Sr2MgSO6 (Fm-3m)

The formula and the starting structure were drawn at random, so another structure may well be more stable.

How was it computed?
We optimised the atoms and lattice with plane-wave PBEsol in VASP, keeping the symmetry. We then ran G0W0@PBE (VASP) on the result. For comparison we relaxed it with the machine-learned potential SevenNet-0.

Computing times, on virtual CPUs of a shared Intel Xeon server
Method | k-points | One run
PBEsol (VASP) | 6×6×6 | not given
mBJ (VASP) | 6×6×6 | not given
HSE06@PBE (GPAW) | 3×3×3 | 1.8 min on 2 CPUs
G0W0@PBE (VASP) | 3×3×3 | not given
SevenNet-0 | n/a | under 1 s on 1 CPU
One run is the wall time to compute the 10-atom cell from scratch, at fixed geometry with those k-points, plus any analysis of its bands, orbitals and charges, which differs between methods.

The G0W0@PBE gap is rough, as its k-mesh is coarse. The formation energy's elemental references include the S8 molecule.

What does the calculation predict?
Property | Method and value
Band gap (eV) | PBEsol gives 2.23, G0W0@PBE gives 4.56
Formation energy (eV/atom) | PBEsol gives −2.321, SevenNet-0 gives −2.107
Volume per atom (Å³) | PBEsol gives 10.60, SevenNet-0 gives 11.28
Mean static permittivity | PBEsol gives 14.3
Bulk modulus (GPa) | PBEsol gives 151, SevenNet-0 gives 148
Harmonic-mean electron mass (m_e) | PBEsol gives 0.421

In PBEsol the gap is direct; the valence edge is mainly O p.

What is known of its stability?
At 0 K, PBEsol finds no imaginary vibration at the zone centre, though SevenNet-0 finds it unstable, with imaginary vibration in a supercell of 80 atoms (down to 104i cm⁻¹).

Where are the atoms?
{"space_group": "Fm-3m (No. 225)", "abc_angstrom": [7.512, 7.512, 7.512], "angles": [90, 90, 90], "sites": [["O", "24e", 0, 0, 0.2249], ["Mg", "4b", 0, 0, 0.5], ["S", "4a", 0, 0, 0], ["Sr", "8c", 0.25, 0.25, 0.25]]}

Mg has 6 O at 2.07 Å; S has 6 O at 1.69 Å.